Relaxed structures: amorphous SiO2/HfO2 with an oxide layer of 75% Sn and 25% Tl

Each slab has the added oxide between SiO2 below and HfO2 above. Learned potentials melted, quenched and relaxed it. DFT then relaxed only its middle, for up to 12 steps.

A slab (Hf24O109Si24Sn6Tl2), relaxed in r2SCAN:
165
Lattice="10.5 0 0 0 10.5 0 0 0 30" pbc="T T F"
O 2.996 5.014 5.359
O 5.246 6.572 5.699
O 5.366 3.873 5.76
Si 4.455 5.193 6.062
O 0.257 4.085 6.323
O 7.318 8.254 6.294
Si 1.819 4.564 6.426
O 7.016 1.911 6.498
O 10.146 8.079 6.648
Si 5.887 7.631 6.784
O 3.101 0.407 6.88
O 2.465 3.141 6.948
Si 5.922 2.995 7.02
O 4.772 8.794 7.037
O 1.563 6.036 7.09
Si 8.675 8.676 7.132
O 8.685 10.321 7.181
Si 8.118 1.306 7.532
Si 0.922 7.451 7.529
O 2.119 8.527 7.466
Si 3.167 1.871 7.628
O 9.255 2.443 7.644
Si 3.418 9.474 7.613
O 4.248 5.209 7.72
O 4.739 2.2 7.776
Si 10.026 3.853 7.777
O 6.521 4.073 8.111
O 9.201 5.213 8.177
O 6.17 6.789 8.158
Si 5.619 5.339 8.63
O 8.483 7.932 8.558
O 7.323 1.287 8.947
O 0.644 3.569 8.931
O 0.328 7.123 9.022
O 2.486 1.594 9.083
Si 9.276 6.598 9.076
O 3.622 9.763 9.216
O 5.357 5.42 10.171
Si 7.386 0.457 10.318
O 6.878 9.414 10.379
Si 2.048 1.171 10.544
O 9.008 0.386 10.587
Si 0.562 3.749 10.633
O 8.932 6.255 10.604
O 1.181 10.253 10.701
Sn 3.436 9.006 10.975
O 4.481 3.061 11.067
O 2.663 7.25 11.069
O 6.157 1.118 11.158
O 1.219 2.357 11.204
O 9.527 3.807 11.213
O 1.53 4.923 11.238
O 3.419 0.694 11.412
O 9.745 8.518 11.443
Si 10.147 10.078 11.432
Si 5.212 4.469 11.459
Si 4.805 1.656 11.803
O 6.746 4.157 11.916
Si 8.841 7.248 11.896
Si 6.571 8.909 11.915
O 7.227 7.439 12.008
Si 2.564 5.923 12.075
O 4.96 8.844 12.148
Si 8.28 3.608 12.317
O 4.07 5.261 12.309
O 8.186 2.051 12.59
O 10.288 0.154 12.905
O 7.308 9.797 13.019
O 9.345 6.758 13.335
O 4.83 1.755 13.37
O 2.066 6.405 13.507
O 8.542 4.358 13.715
Sn 8.573 0.575 13.854
Si 9.137 5.632 14.527
Tl 5.759 7.041 14.765
O 0.099 5.179 15.033
O 7.289 1.389 15.169
Sn 5.534 2.217 15.162
O 4.889 3.983 15.473
Sn 1.713 6.173 15.475
O 9.361 10.495 15.552
O 8.192 6.058 15.757
O 3.635 6.254 16.027
O 4.685 8.88 16.185
O 4.237 1.341 16.29
Tl 1.364 0.107 16.437
O 1.609 7.893 16.453
O 9.84 2.612 16.823
Hf 8.502 0.93 17.098
O 1.705 4.459 17.074
Hf 4.303 4.708 17.224
O 6.014 5.506 17.449
Sn 3.419 7.977 17.441
Sn 5.092 10.467 17.36
Si 0.182 3.806 17.452
O 6.818 2.047 17.558
O 7.076 9.842 17.581
O 9.904 5.234 17.695
Hf 7.926 5.706 17.834
O 3.328 9.865 18.317
O 9.674 0.278 18.551
O 3.097 6.302 18.583
O 5.072 7.778 18.84
O 4.579 3.536 18.875
O 0.448 3.56 19.091
O 7.97 7.219 19.092
Hf 1.216 5.609 19.225
O 0.398 7.339 19.191
O 5.524 0.365 19.341
O 7.862 4.201 19.302
Hf 6.481 2.596 19.431
Hf 6.655 8.92 19.409
O 8.142 1.871 20.354
Hf 9.566 0.273 20.537
O 2.879 1.681 20.524
Hf 4.048 6.995 20.549
Hf 9.517 7.543 20.55
Hf 3.774 10.359 20.523
Hf 9.45 3.514 20.571
O 8.19 9.226 20.618
Hf 3.693 3.451 20.739
O 2.547 5.219 20.709
O 2.866 8.648 20.683
O 10.23 5.47 20.886
O 0.09 1.955 21.108
O 5.414 2.306 21.101
O 5.23 5.455 21.085
O 5.416 8.909 21.073
O 0.138 9.114 21.093
O 4.154 0.235 22.715
O 9.405 0.235 22.704
O 4.155 3.714 22.713
O 9.405 3.712 22.705
O 4.167 7.223 22.709
O 9.418 7.224 22.7
O 1.435 0.226 22.91
O 6.683 0.225 22.909
O 1.435 3.719 22.911
O 6.684 3.719 22.909
O 1.445 7.222 22.901
O 6.693 7.223 22.897
Hf 0.318 1.971 23.194
Hf 5.566 1.973 23.2
Hf 0.331 5.47 23.187
Hf 5.579 5.472 23.191
Hf 0.331 8.972 23.185
Hf 5.578 8.973 23.193
Hf 2.908 0.223 24.301
Hf 8.161 0.224 24.293
Hf 2.91 3.719 24.3
Hf 8.162 3.719 24.293
Hf 2.916 7.221 24.294
Hf 8.168 7.222 24.285
O 1.761 1.971 24.723
O 4.204 1.974 24.682
O 7.013 1.973 24.722
O 9.455 1.973 24.673
O 1.771 5.475 24.718
O 4.213 5.471 24.664
O 7.023 5.476 24.714
O 9.463 5.471 24.655
O 1.771 8.969 24.716
O 4.212 8.974 24.665
O 7.024 8.97 24.715
O 9.463 8.975 24.654

A slab (Hf24O109Si24Sn6Tl2), relaxed in r2SCAN:
165
Lattice="10.5 0 0 0 10.5 0 0 0 29" pbc="T T F"
O 10.183 8.895 5.031
O 0.717 1.18 5.254
O 9.416 6.224 5.302
O 10.373 3.712 5.38
O 4.187 0.811 5.749
O 7.665 4.291 5.652
Si 0.645 10.102 5.726
O 5.076 3.48 5.794
Si 9.2 7.764 5.797
O 2.51 2.918 5.931
O 7.568 8.087 5.851
O 2.205 9.547 5.882
Si 9.216 4.729 5.956
Si 0.905 2.618 6.057
O 4.89 8.663 6.204
Si 3.995 2.358 6.323
Si 6.223 4.49 6.4
O 5.842 6.102 6.361
Si 3.746 9.859 6.423
Si 6.169 7.696 6.66
O 10.27 10.38 7.059
O 9.73 7.758 7.332
O 9.373 4.705 7.586
O 0.59 2.769 7.677
O 4.166 2.169 7.943
O 6.368 3.982 7.928
O 3.679 10.112 8.043
Si 9.988 9.17 8.073
O 6.127 0.39 8.225
O 6.428 7.874 8.283
Si 10.389 3.931 8.599
Si 4.596 0.791 8.706
O 0.977 9.071 8.694
O 8.571 9.499 8.75
Si 7.185 10.176 9.341
Si 6.174 4.835 9.356
O 0.916 4.891 9.364
Si 5.259 7.827 9.446
O 3.625 8.09 9.496
O 5.204 6.172 9.604
O 9.523 3.003 9.678
Si 2.044 8.53 9.849
O 7.552 5.41 9.955
O 7.837 0.861 10.24
O 5.552 3.653 10.238
O 6.075 9.132 10.192
O 4.563 1.14 10.278
O 1.277 7.224 10.433
Si 0.708 5.749 10.72
Si 8.847 2.033 10.819
Si 4.481 2.656 10.872
O 2.962 3.176 10.855
O 2.185 9.661 11.01
O 9.685 5.66 11.174
Si 8.111 5.916 11.403
O 10.027 1.411 11.76
O 7.906 2.901 11.765
O 7.993 7.52 11.776
O 1.497 5.177 12.031
O 4.81 2.807 12.495
O 7.277 5.271 12.63
Si 2.2 9.532 12.647
Tl 5.347 7.922 12.715
Sn 2.72 3.596 12.773
O 2.464 7.965 12.923
Si 0.262 1.223 13.201
Sn 6.702 3.418 13.183
O 0.813 10.163 13.22
O 1.55 2.189 13.331
O 3.452 10.278 13.348
O 8.32 9.992 13.406
Sn 8.707 8.066 13.567
Sn 1.59 6.42 13.742
O 10.208 6.88 13.674
O 3.008 5.03 14.055
O 5.848 10.026 14.171
O 7.083 1.802 14.414
Si 7.332 0.187 14.511
O 9.846 1.539 14.507
Si 4.355 0.014 14.697
O 5.95 4.152 14.809
O 4.36 1.552 15.101
O 7.721 7.693 15.196
Tl 4.804 6.226 15.53
O 1.864 7.076 15.558
O 4.005 9.595 15.98
O 7.756 10.364 16.037
Sn 9.64 2.502 16.201
Hf 5.581 2.709 16.174
O 0.464 3.95 16.175
O 0.021 9.042 16.506
O 4.026 3.855 16.616
O 7.923 3.347 16.668
Si 1.069 7.81 16.703
Hf 7.924 8.575 17.01
O 0.231 6.737 17.639
O 5.43 1.001 17.73
O 9.886 1.29 17.797
O 8.287 6.642 17.806
O 2.128 8.516 17.753
Sn 0.853 4.802 17.941
Hf 4.231 9.894 17.949
O 6.173 8.654 18.035
O 2.407 0.461 18.146
O 5.953 3.425 18.119
O 5.746 5.826 18.133
O 2.612 5.877 18.06
Hf 7.617 4.69 18.297
Hf 0.534 9.991 18.374
Hf 4.1 4.492 18.485
O 2.056 3.438 18.727
O 9.644 4.022 18.709
O 9.081 9.014 18.681
O 4.087 8.426 19.436
Hf 5.958 1.921 19.545
Hf 5.784 7.231 19.518
Hf 9.538 7.207 19.481
Hf 2.378 7.291 19.544
Hf 2.594 1.797 19.645
Hf 9.232 2.12 19.644
O 0.745 8.564 19.834
O 4.238 3.06 19.893
O 7.594 3.318 19.853
O 4.279 0.566 20.025
O 7.719 0.811 19.993
O 0.61 0.95 20.028
O 0.687 5.938 20.011
O 4.156 5.99 20.1
O 7.681 6.185 20.079
O 2.435 1.909 21.703
O 5.934 1.906 21.704
O 9.441 1.911 21.705
O 2.434 7.158 21.702
O 5.938 7.155 21.7
O 9.445 7.161 21.703
O 2.432 4.631 21.9
O 5.934 4.628 21.897
O 9.435 4.631 21.896
O 2.436 9.881 21.903
O 5.935 9.879 21.897
O 9.437 9.881 21.902
Hf 0.686 0.496 22.189
Hf 4.185 0.495 22.188
Hf 7.685 0.493 22.189
Hf 0.684 5.748 22.186
Hf 4.183 5.743 22.182
Hf 7.684 5.743 22.184
Hf 2.431 3.158 23.289
Hf 5.932 3.157 23.288
Hf 9.435 3.16 23.289
Hf 2.436 8.407 23.289
Hf 5.935 8.405 23.286
Hf 9.438 8.409 23.291
O 0.685 1.867 23.662
O 4.183 1.862 23.662
O 7.681 1.862 23.66
O 0.681 4.309 23.715
O 4.183 4.303 23.71
O 7.683 4.304 23.711
O 0.685 7.115 23.662
O 4.186 7.11 23.655
O 7.686 7.112 23.655
O 0.687 9.557 23.719
O 4.187 9.552 23.713
O 7.683 9.553 23.714

A slab (Hf24O109Si24Sn6Tl2), relaxed in r2SCAN:
165
Lattice="10.5 0 0 0 10.5 0 0 0 29" pbc="T T F"
O 1.71 0.561 5.088
O 2.025 3.406 5.215
O 8.828 3.955 5.526
O 2.77 6.049 5.477
O 9.518 6.581 5.467
O 4.935 7.755 5.59
O 2.35 8.626 5.595
O 10.242 9.147 5.561
Si 1.447 2 5.808
O 10.325 1.927 5.931
Si 1.227 9.735 5.931
O 7.623 1.511 6.036
Si 3.375 7.465 6.046
O 7.717 8.217 6.142
Si 2.111 4.739 6.191
Si 9.323 7.994 6.25
Si 8.882 2.516 6.303
Si 9.522 5.212 6.31
Si 6.15 8.318 6.562
O 0.576 4.932 6.689
O 5.924 9.937 6.654
Si 6.875 0.625 7.202
O 2.175 1.933 7.266
O 3.033 4.495 7.487
O 1.116 10.161 7.52
O 8.635 5.38 7.677
O 3.365 7.484 7.671
O 9.944 7.774 7.756
O 8.842 2.826 7.901
O 5.944 7.46 7.942
O 8.086 10.448 8.047
O 5.98 1.523 8.194
Si 1.67 0.915 8.418
Si 8.258 4.146 8.653
Si 4.543 7.228 8.76
O 6.67 3.954 8.876
Si 3.336 4.426 9.066
O 4.229 3.113 9.242
O 2.841 0.246 9.32
Si 5.762 2.684 9.297
Si 10.112 8.029 9.342
O 0.788 1.796 9.427
O 4.173 5.785 9.437
Si 8.331 10.473 9.667
O 9.618 9.514 9.792
O 1.16 7.881 9.885
O 4.649 8.33 9.939
O 2.06 4.081 10.051
O 8.965 4.067 10.1
O 9.234 6.97 10.242
O 6.977 9.816 10.31
O 8.671 1.382 10.418
Si 1.44 2.686 10.65
O 6.054 2.242 10.787
Si 3.047 0.274 10.928
Si 5.555 9.271 10.907
Si 9.111 2.819 11.137
O 4.615 0.068 11.256
O 2.528 1.739 11.419
Si 1.443 8.171 11.482
O 0.168 2.86 11.626
O 2.251 9.551 11.654
Si 9.437 7.003 11.865
O 10.448 8.281 12.134
O 2.108 6.889 12.286
O 5.839 8.504 12.272
O 8.202 3.071 12.44
O 10.24 5.726 12.48
Sn 6.641 1.902 12.581
O 8.088 7.16 12.699
O 7.529 0.321 13.215
Si 1.157 5.943 13.29
Sn 7.428 8.878 13.441
O 1.722 4.452 13.573
O 5.349 2.466 13.876
Tl 4.66 6.534 13.92
O 9.059 8.976 14.601
O 0.881 6.788 14.658
O 9.928 1.838 14.799
O 2.397 1.75 14.868
Sn 0.978 3.083 14.851
O 6.173 8.58 14.955
Tl 8.922 6.18 15.305
Sn 4.23 2.056 15.404
O 3.453 7.928 15.398
Sn 9.482 0.112 15.603
O 4.736 0.19 16.093
Hf 1.781 7.906 16.12
Si 6.029 9.633 16.14
O 0.535 4.363 16.22
O 4.218 3.766 16.299
O 0.685 9.761 16.274
O 7.47 10.471 16.318
O 5.904 8.895 17.61
O 1.807 6.562 17.699
O 9.471 0.879 17.873
O 6.172 3.503 18.049
O 5.98 6.043 18.042
O 2.487 8.979 17.962
O 2.468 1.04 18.1
O 9.268 3.623 18.055
Hf 4.416 4.593 18.125
O 9.314 6.15 18.078
O 9.415 8.931 18.134
Hf 0.56 4.805 18.189
O 2.449 4.008 18.304
O 5.876 0.74 18.37
Hf 0.698 10.119 18.385
Hf 7.723 10.107 18.43
Sn 4.086 10.237 18.421
Hf 7.696 4.782 18.561
Hf 2.385 7.432 19.516
Hf 5.845 7.412 19.529
Hf 9.437 2.251 19.555
Hf 2.425 2.407 19.624
Hf 9.431 7.489 19.579
Hf 5.988 2.24 19.673
O 4.303 3.364 19.745
O 4.226 8.634 19.688
O 7.517 8.579 19.722
O 0.597 3.39 19.765
O 0.728 8.643 19.794
O 4.065 6.101 19.858
O 0.616 0.885 20.007
O 7.797 0.851 20.022
O 7.71 3.391 20.039
O 0.671 6.115 20.005
O 4.079 0.903 20.119
O 7.644 6.112 20.088
O 2.4 2.006 21.711
O 5.901 2.013 21.717
O 9.394 2.01 21.706
O 2.409 7.254 21.707
O 5.915 7.261 21.711
O 9.399 7.256 21.702
O 2.405 4.727 21.907
O 5.904 4.734 21.914
O 9.404 4.727 21.903
O 2.407 9.979 21.899
O 5.905 9.983 21.906
O 9.402 9.982 21.896
Hf 0.653 0.594 22.184
Hf 4.155 0.597 22.197
Hf 7.653 0.601 22.191
Hf 0.654 5.84 22.189
Hf 4.155 5.845 22.196
Hf 7.657 5.849 22.193
Hf 2.401 3.256 23.299
Hf 5.902 3.263 23.303
Hf 9.401 3.257 23.295
Hf 2.407 8.508 23.289
Hf 5.91 8.511 23.295
Hf 9.405 8.51 23.285
O 0.646 1.96 23.66
O 4.148 1.963 23.673
O 7.653 1.968 23.669
O 0.652 4.404 23.723
O 4.149 4.406 23.727
O 7.654 4.411 23.724
O 0.655 7.213 23.655
O 4.16 7.214 23.666
O 7.665 7.217 23.668
O 0.656 9.654 23.71
O 4.155 9.654 23.719
O 7.658 9.661 23.717

A slab (Hf24O109Si24Sn6Tl2), relaxed in r2SCAN:
165
Lattice="10.5 0 0 0 10.5 0 0 0 29" pbc="T T F"
O 8.546 9.016 5.023
O 9.991 1.163 5.22
O 8.214 6.169 5.253
O 1.482 3.083 5.649
O 9.409 3.753 5.666
O 6.736 4.058 5.849
Si 7.879 7.685 5.787
Si 9.007 10.452 5.775
O 2.165 5.665 5.932
O 6.249 7.796 5.942
O 7.59 0.715 5.992
Si 10.462 2.546 6.009
Si 8.198 4.75 6.096
O 3.49 7.952 6.236
O 4.088 3.887 6.269
Si 2.477 4.132 6.417
O 5.176 10.099 6.458
Si 4.969 8.501 6.68
Si 2.273 7.023 6.83
Si 5.566 3.624 6.897
O 0.841 7.789 6.879
Si 6.334 0.602 7.01
O 9.816 9.944 7.1
O 5.664 2.043 7.21
O 8.616 7.689 7.224
O 10.492 2.224 7.592
Si 10.016 8.405 7.601
O 8.33 4.993 7.713
O 2.137 4.033 8.002
O 5.89 4.426 8.296
O 4.992 8.235 8.269
O 6.987 0.029 8.375
O 2.608 6.528 8.355
Si 7.31 4.896 8.977
O 1.03 0.325 9.137
Si 0.055 1.61 9.052
O 10.303 8.052 9.127
Si 2.277 5.161 9.249
O 9.045 1.277 9.456
O 2.613 8.924 9.485
Si 4.205 8.642 9.578
Si 7.826 0.281 9.724
O 7.312 6.313 9.789
O 7.584 3.752 10.082
O 0.874 5.075 10.124
O 0.68 2.547 10.175
O 8.417 9.387 10.252
Si 1.692 9.958 10.312
O 4.807 10.003 10.266
O 3.343 4.997 10.494
Si 9.712 8.494 10.546
O 4.458 7.429 10.569
O 6.98 0.893 10.918
Si 0.51 3.822 11.141
O 0.481 9.284 11.199
Si 7.655 6.713 11.347
O 2.619 0.218 11.434
O 9.185 7.27 11.442
Si 7.911 3.917 11.668
O 9.508 3.88 11.722
Si 4.191 10.372 11.731
O 6.651 7.82 11.962
Si 5.048 7.616 12.059
Si 3.529 5.132 12.161
O 7.491 5.371 12.217
Si 6.651 1.296 12.427
O 4.982 1.097 12.46
O 1.347 3.486 12.476
O 7.124 2.839 12.57
O 4.154 3.699 12.61
O 4.348 8.998 12.615
O 4.682 6.201 12.69
O 2.24 5.792 12.933
Tl 0.179 1.131 13.34
O 7.328 0.421 13.567
Tl 1.604 8.202 13.69
Sn 3.767 2.598 14.172
Sn 1.1 4.667 14.241
O 2.579 0.99 14.369
O 10.438 6.445 14.357
O 10.173 3.225 14.541
O 2.709 3.912 15.144
O 5.224 9.384 15.272
O 5.007 1.578 15.364
Sn 6.759 0.147 15.473
Sn 3.641 10.397 15.698
O 2.295 9.002 16.103
O 7.812 1.796 16.238
Sn 9.251 3.253 16.246
O 8.298 5.067 16.195
Sn 9.763 6.469 16.209
O 7.809 9.106 16.17
O 0.696 5.015 16.404
O 0.22 2.757 17.625
O 6.04 0.117 17.717
O 3.363 0.333 17.729
O 0.614 7.234 17.653
O 8.627 7.037 17.827
O 5.949 3.577 17.946
O 6.091 7.005 17.929
O 0.83 0.014 18.023
O 2.959 3.53 18.024
Hf 1.998 5.331 18.028
O 3.194 6.96 17.958
O 8.426 3.518 18.126
Hf 1.942 8.761 18.075
Hf 7.276 8.812 18.084
O 8.473 0.08 18.282
Hf 1.861 1.745 18.349
Hf 7.188 1.779 18.337
Hf 7.128 5.268 18.256
O 0.47 5.193 19.337
Hf 4.629 0.057 19.405
Hf 4.526 3.57 19.444
Hf 4.633 7.062 19.424
Hf 9.858 3.426 19.544
Hf 9.859 7.054 19.503
Hf 9.943 10.466 19.547
O 5.734 8.863 19.571
O 5.697 1.775 19.722
O 5.689 5.297 19.737
O 0.529 8.687 19.723
O 3.214 8.896 19.76
O 3.195 1.746 19.922
O 0.557 1.786 19.913
O 3.178 5.287 19.893
O 8.437 5.347 19.9
O 8.474 8.63 19.885
O 8.463 1.869 19.991
O 4.349 0.032 21.582
O 9.602 0.034 21.59
O 4.348 3.536 21.584
O 9.598 3.537 21.59
O 4.35 7.035 21.582
O 9.601 7.033 21.589
O 1.822 0.039 21.781
O 7.074 0.041 21.781
O 1.82 3.539 21.779
O 7.073 3.54 21.782
O 1.823 7.038 21.78
O 7.074 7.04 21.783
Hf 2.936 1.79 22.066
Hf 8.188 1.79 22.073
Hf 2.937 5.289 22.067
Hf 8.189 5.29 22.075
Hf 2.938 8.789 22.067
Hf 8.19 8.79 22.074
Hf 0.354 0.038 23.174
Hf 5.601 0.038 23.167
Hf 0.354 3.538 23.173
Hf 5.601 3.538 23.168
Hf 0.353 7.038 23.173
Hf 5.601 7.039 23.168
O 4.306 1.787 23.537
O 9.558 1.79 23.546
O 4.308 5.29 23.538
O 9.559 5.29 23.549
O 4.308 8.787 23.54
O 9.56 8.786 23.547
O 1.499 1.79 23.595
O 6.747 1.789 23.595
O 1.501 5.288 23.593
O 6.748 5.288 23.596
O 1.5 8.79 23.593
O 6.748 8.791 23.595

A slab (Hf24O109Si24Sn6Tl2), relaxed in r2SCAN:
165
Lattice="10.5 0 0 0 10.5 0 0 0 29" pbc="T T F"
O 1.194 2.421 5.053
O 9.444 0.815 5.412
O 1.853 4.984 5.435
O 3.773 2.955 5.478
O 1.628 7.661 5.53
O 5.391 8.342 5.686
O 7.312 9.922 5.711
O 5.031 0.62 5.827
Si 2.246 3.444 5.77
O 3.962 6.274 5.756
O 1.341 10.381 5.831
Si 0.433 1.247 5.874
O 9.752 8.802 6.001
Si 2.404 6.354 6.125
O 6.418 5.698 6.257
Si 0.856 8.887 6.269
Si 5.823 9.786 6.3
Si 8.786 10.09 6.264
Si 4.861 2.137 6.385
O 6.269 3.005 6.397
Si 5.295 6.881 6.4
Si 6.443 4.4 7.249
O 0.125 1.775 7.378
O 2.088 3.343 7.369
O 2.34 6.485 7.754
O 4.353 1.982 7.936
O 1.108 8.76 7.866
O 5.719 9.681 7.929
O 8.699 10.322 7.879
O 5.27 7.155 8.002
O 5.158 4.375 8.245
O 7.704 4.504 8.28
Si 0.986 2.712 8.358
Si 1.553 7.498 8.768
Si 5.941 8.342 8.857
Si 4.445 3.175 9.049
O 0.121 3.906 9.005
O 7.518 8.302 9.207
Si 8.305 9.748 9.321
O 1.507 1.685 9.489
O 0.418 6.578 9.461
O 7.267 0.342 9.874
O 3.213 3.771 9.9
Si 7.835 4.369 9.947
O 2.498 8 9.98
O 5.449 2.464 10.066
Si 0.185 5.104 10.085
O 5.04 8.649 10.155
O 9.569 9.53 10.306
O 7.975 2.794 10.368
Si 6.766 1.714 10.534
O 9.14 5.112 10.594
O 3.031 10.442 10.724
O 6.56 4.979 10.754
Si 3.568 8.914 10.774
Si 1.931 1.107 10.926
O 1.281 4.701 11.248
Si 2.813 3.938 11.542
O 0.612 0.599 11.751
O 2.513 2.316 11.845
Si 9.945 9.945 11.842
O 6.29 1.253 11.99
O 4.23 4.648 12.027
Si 5.78 5.156 12.178
O 3.796 8.525 12.332
O 8.618 0.116 12.486
O 5.771 6.747 12.464
O 10.439 8.729 12.766
Si 7.061 0.215 12.931
O 6.348 9.263 12.914
Si 5.203 8.121 13.068
O 2.297 4.141 13.407
O 6.61 4.41 13.376
Tl 0.355 3.32 13.563
O 6.998 1.01 14.3
O 4.851 7.919 14.627
Sn 10.18 8.335 14.75
O 9.62 2.406 15.106
O 0.459 4.888 15.234
Sn 6.475 4.41 15.359
Sn 2.609 4.745 15.368
O 9.721 10.124 15.438
O 4.549 4.568 15.453
Tl 4.6 1.112 15.651
Sn 8.239 0.894 15.803
O 7.307 6 16.162
O 7.052 2.741 16.307
O 2.033 3.115 16.377
O 2.672 6.493 16.371
Hf 4.125 7.945 16.415
O 3.046 9.542 16.479
O 6.938 10.008 16.478
Sn 10.433 3.481 16.641
O 8.897 4.043 17.82
O 0.425 1.858 17.945
O 5.681 7.847 17.893
O 8.493 1.09 17.952
Sn 7.236 6.381 18.146
O 0.803 4.66 18.199
O 8.319 8.1 18.182
O 3.074 1.102 18.3
O 5.94 1.156 18.348
O 3.338 4.629 18.269
O 6.207 4.594 18.266
O 0.766 8.075 18.253
O 3.249 7.953 18.371
Hf 2.214 9.721 18.42
Hf 7.267 9.871 18.402
Hf 7.272 2.796 18.475
Hf 2.202 2.905 18.548
Hf 2.098 6.29 18.619
Hf 9.955 1.145 19.643
O 8.774 6.155 19.558
Hf 9.83 8.054 19.622
Hf 9.912 4.504 19.729
Hf 4.591 1.09 19.786
Hf 4.755 4.603 19.761
Hf 4.724 8.006 19.805
O 8.86 9.9 19.802
O 3.571 9.777 19.931
O 8.746 2.793 19.986
O 3.603 2.868 20.043
O 0.881 10.088 19.991
O 3.53 6.294 20.117
O 6.113 6.413 20.116
O 6.078 9.694 20.114
O 0.877 2.874 20.196
O 6.086 2.892 20.203
O 0.755 6.307 20.187
O 4.946 1.102 21.838
O 10.196 1.103 21.837
O 4.945 4.605 21.837
O 10.195 4.605 21.836
O 4.945 8.102 21.836
O 10.195 8.105 21.835
O 2.224 1.096 22.033
O 7.473 1.097 22.034
O 2.224 4.595 22.032
O 7.474 4.595 22.035
O 2.223 8.096 22.032
O 7.473 8.096 22.032
Hf 1.111 2.846 22.321
Hf 6.361 2.847 22.322
Hf 1.111 6.346 22.319
Hf 6.361 6.346 22.321
Hf 1.11 9.846 22.321
Hf 6.36 9.845 22.32
Hf 3.696 1.095 23.423
Hf 8.947 1.097 23.422
Hf 3.696 4.595 23.422
Hf 8.947 4.596 23.421
Hf 3.697 8.094 23.421
Hf 8.947 8.096 23.421
O 2.55 2.845 23.847
O 7.801 2.846 23.849
O 4.991 2.85 23.794
O 10.242 2.851 23.791
O 2.551 6.345 23.845
O 7.802 6.346 23.846
O 4.992 6.351 23.794
O 10.242 6.351 23.792
O 2.551 9.845 23.847
O 4.992 9.848 23.793
O 7.801 9.846 23.845
O 10.242 9.851 23.794
